Relaxed crystal structures

Ra3GeO5 (I4/mcm), relaxed in r2SCAN:
{"group": "I4/mcm", "cell": {"a": 7.559, "c": 11.817}, "sites": [["Ra", "4a", 0, 0, 0.25], ["Ra", "8h", 0.1831, 0.6831, 0], ["Ge", "4b", 0, 0.5, 0.25], ["O", "4c", 0, 0, 0], ["O", "16l", 0.1315, 0.6315, 0.3404]]}
